Relaxed crystal structures

Ag2Cd(CO3)2 (R-3), relaxed in HSE06:
{"group": "R-3", "cell": {"a": 5.152, "c": 17.996}, "sites": [["Ag", "6c", 0, 0, 0.2009], ["Cd", "3a", 0, 0, 0], ["C", "6c", 0, 0, 0.4104], ["O", "18f", 0.0498, 0.2699, 0.5887]]}

LiAg3Pt2O6 (C2/m), relaxed in HSE06:
{"group": "C2/m", "cell": {"a": 5.308, "b": 9.192, "c": 6.441, "beta": 106.09}, "sites": [["Li", "2a", 0, 0, 0], ["Ag", "2d", 0, 0.5, 0.5], ["Ag", "4h", 0, 0.1709, 0.5], ["Pt", "4g", 0, 0.3333, 0], ["O", "4i", 0.4003, 0, 0.1625], ["O", "8j", 0.1181, 0.1725, 0.8376]]}

Ag2GaAlO4 (Pc), relaxed in HSE06:
{"group": "Pn", "cell": {"a": 5.461, "b": 5.53, "c": 7.057, "beta": 89.78}, "sites": [["Ga", "2a", 0, 0.8113, 0.125], ["Al", "2a", 0.5001, 0.6897, 0.8754], ["Ag", "2a", 0.4984, 0.1972, 0.1266], ["Ag", "2a", 0.9958, 0.3082, 0.8726], ["O", "2a", 0.3299, 0.7859, 0.0738], ["O", "2a", 0.9285, 0.131, 0.1758], ["O", "2a", 0.8158, 0.717, 0.9209], ["O", "2a", 0.4276, 0.3837, 0.8298]]}

AgZn2O(BO3) (P21/c), relaxed in HSE06:
{"group": "P2_1/c", "cell": {"a": 8.465, "b": 4.917, "c": 12.143, "beta": 121.59}, "sites": [["Ag", "4e", 0.1134, 0.2488, 0.4912], ["Zn", "4e", 0.6428, 0.2621, 0.3153], ["Zn", "4e", 0.8645, 0.2531, 0.1586], ["B", "4e", 0.7301, 0.7701, 0.2191], ["O", "4e", 0.7199, 0.0482, 0.2118], ["O", "4e", 0.6063, 0.6294, 0.2378], ["O", "4e", 0.8673, 0.6389, 0.2106], ["O", "4e", 0.8363, 0.2566, 0.4929]]}

Ag2Zn(CO3)2 (R-3), relaxed in HSE06:
{"group": "R-3", "cell": {"a": 4.988, "c": 17.405}, "sites": [["Ag", "6c", 0, 0, 0.1991], ["Zn", "3a", 0, 0, 0], ["C", "6c", 0, 0, 0.404], ["O", "18f", 0.0631, 0.2826, 0.5946]]}

AgZn2O(BO3) (P21/c), relaxed in HSE06:
{"group": "P2_1/c", "cell": {"a": 3.309, "b": 5.506, "c": 21.998, "beta": 99.08}, "sites": [["Ag", "2c", 0, 0, 0.5], ["Ag", "2b", 0.5, 0, 0], ["Zn", "4e", 0.6084, 0.7426, 0.3531], ["Zn", "4e", 0.0243, 0.1222, 0.2767], ["B", "4e", 0.6342, 0.2501, 0.3801], ["O", "4e", 0.567, 0.2562, 0.3161], ["O", "4e", 0.6967, 0.0315, 0.4092], ["O", "4e", 0.6337, 0.4673, 0.4101], ["O", "4e", 0.0555, 0.7808, 0.3028]]}
